Relaxed structures: P63/mmc Sr(0001) on R-3 SbI3(0001)

3 cells of Sr(0001) on 1 of SbI3(0001), with [1-100] along [1-210]; the film is strained by +0.4% and +0.4% in the plane and −0.1% along its normal. The learned potential PET-MAD placed the film on the substrate, for up to three pairs of terminations. DFT then relaxed up to 6 Å on each side of the interface, with the rest of the substrate held and the rest of the film rigid, and the same atoms of each slab alone.

The interface (I18Sb6Sr12), relaxed in r2SCAN+rVV10:
36
Lattice="7.4315 0 0 -3.7157 6.4359 0 0 0 44.8" pbc="T T F"
I 1.218 2.159 6.894
I -2.451 4.308 6.893
I 1.245 6.409 6.894
Sb 0.004 4.295 8.636
Sb 0.005 0.001 8.675
I -1.205 2.13 10.42
I 2.479 4.321 10.418
I -1.262 6.42 10.424
I 4.919 0.023 13.759
I 1.276 2.164 13.759
I 4.952 4.249 13.759
Sb 3.716 2.145 15.502
Sb 0 4.291 15.562
I -1.237 2.187 17.305
I 2.44 4.271 17.305
I -1.203 6.413 17.305
I 1.186 2.341 20.588
I -2.216 4.534 20.644
I 1.392 6.326 20.642
Sb -0.395 0.987 22.363
Sb 4.647 2.627 22.491
I 1.283 2.427 25.224
I 4.964 0.233 25.262
I -2.442 4.561 25.286
Sr 2.509 0.299 27.432
Sr -1.19 2.404 27.406
Sr 2.518 4.544 27.433
Sr 5.017 0.242 30.969
Sr 1.299 2.386 30.979
Sr -2.413 4.524 30.953
Sr 2.525 0.215 34.51
Sr -1.191 2.361 34.51
Sr 2.525 4.506 34.51
Sr 5.006 0.217 37.957
Sr 1.29 2.363 37.957
Sr -2.425 4.508 37.957

The strained slab of P63/mmc Sr(0001) alone (Sr12), relaxed in r2SCAN+rVV10:
12
Lattice="7.4315 0 0 -3.7157 6.4359 0 0 0 24" pbc="T T F"
Sr 2.574 0.204 6.8
Sr -1.142 2.349 6.8
Sr 2.574 4.495 6.8
Sr 5.048 0.201 10.244
Sr 1.332 2.347 10.244
Sr -2.384 4.492 10.244
Sr 2.573 0.192 13.753
Sr -1.143 2.337 13.753
Sr 2.573 4.483 13.753
Sr 5.054 0.194 17.2
Sr 1.338 2.339 17.2
Sr -2.377 4.484 17.2
